Relaxed crystal structures

CuIr2O6 (P321), relaxed in r2SCAN:
{"group": "P321", "cell": {"a": 8.588, "c": 4.263}, "sites": [["Cu", "1a", 0, 0, 0], ["Cu", "2d", "1/3", "2/3", 0.4965], ["Ir", "3e", 0.3467, 0, 0], ["Ir", "3f", 0.6804, 0, 0.5], ["O", "6g", 0.1046, 0.2227, 0.2403], ["O", "6g", 0.1108, 0.5699, 0.2504], ["O", "6g", 0.2149, 0.4432, 0.7401]]}

Nd2CuSn6 (Cmmm), relaxed in r2SCAN:
{"group": "Cmmm", "cell": {"a": 4.434, "b": 23.123, "c": 4.548}, "sites": [["Nd", "4i", 0, 0.1737, 0], ["Cu", "2c", 0.5, 0, 0.5], ["Sn", "4i", 0, 0.4333, 0], ["Sn", "4j", 0, 0.0684, 0.5], ["Sn", "4j", 0, 0.2918, 0.5]]}

Na6CuGe2 (R-3m), relaxed in r2SCAN:
{"group": "R-3m", "cell": {"a": 5.18, "c": 27.973}, "sites": [["Na", "6c", 0, 0, 0.191], ["Na", "6c", 0, 0, 0.3025], ["Na", "6c", 0, 0, 0.4214], ["Cu", "3a", 0, 0, 0], ["Ge", "6c", 0, 0, 0.0826]]}

Pd6CuGa2 (P42/mnm), relaxed in r2SCAN:
{"group": "P4_2/mnm", "cell": {"a": 7.903, "c": 4.106}, "sites": [["Pd", "4f", 0.3693, 0.3693, 0], ["Pd", "8i", 0.0236, 0.3236, 0], ["Cu", "2a", 0, 0, 0], ["Ga", "4g", 0.3041, 0.6959, 0]]}

Mn2Pd6Cu (P42/mnm), relaxed in r2SCAN:
{"group": "P4_2/mnm", "cell": {"a": 8.086, "c": 3.992}, "sites": [["Mn", "4f", 0.3182, 0.3182, 0], ["Pd", "4g", 0.3539, 0.6461, 0], ["Pd", "8i", 0.0121, 0.6728, 0], ["Cu", "2a", 0, 0, 0]]}

CuAu6In2 (P42/mnm), relaxed in r2SCAN:
{"group": "P4_2/mnm", "cell": {"a": 8.798, "c": 4.099}, "sites": [["Cu", "2a", 0, 0, 0], ["Au", "4f", 0.3501, 0.3501, 0], ["Au", "8i", -0.0005, 0.6727, 0], ["In", "4g", 0.3267, 0.6733, 0]]}

Pd6CuSn2 (P42/mnm), relaxed in r2SCAN:
{"group": "P4_2/mnm", "cell": {"a": 8.193, "c": 4.181}, "sites": [["Pd", "4f", 0.3685, 0.3685, 0], ["Pd", "8i", 0.0242, 0.3269, 0], ["Cu", "2a", 0, 0, 0], ["Sn", "4g", 0.3038, 0.6962, 0]]}

Pd6CuZn2 (P42/mnm), relaxed in r2SCAN:
{"group": "P4_2/mnm", "cell": {"a": 7.914, "c": 4.064}, "sites": [["Pd", "4f", 0.3653, 0.3653, 0], ["Pd", "8i", 0.0221, 0.3257, 0], ["Cu", "2a", 0, 0, 0], ["Zn", "4g", 0.3074, 0.6926, 0]]}

Pd2CuGa6 (P-3m1), relaxed in r2SCAN:
{"group": "P-3m1", "cell": {"a": 4.116, "c": 10.301}, "sites": [["Pd", "2d", "1/3", "2/3", 0.326], ["Cu", "1a", 0, 0, 0], ["Ga", "2c", 0, 0, 0.2418], ["Ga", "2d", "1/3", "2/3", 0.076], ["Ga", "2d", "1/3", "2/3", 0.5763]]}

Fe2Pd6Cu (Fmmm), relaxed in r2SCAN:
{"group": "Fmmm", "cell": {"a": 3.986, "b": 10.681, "c": 11.931}, "sites": [["Fe", "8i", 0, 0, 0.3409], ["Pd", "8h", 0, 0.3406, 0], ["Pd", "16m", 0, 0.1536, 0.1688], ["Cu", "4a", 0, 0, 0]]}
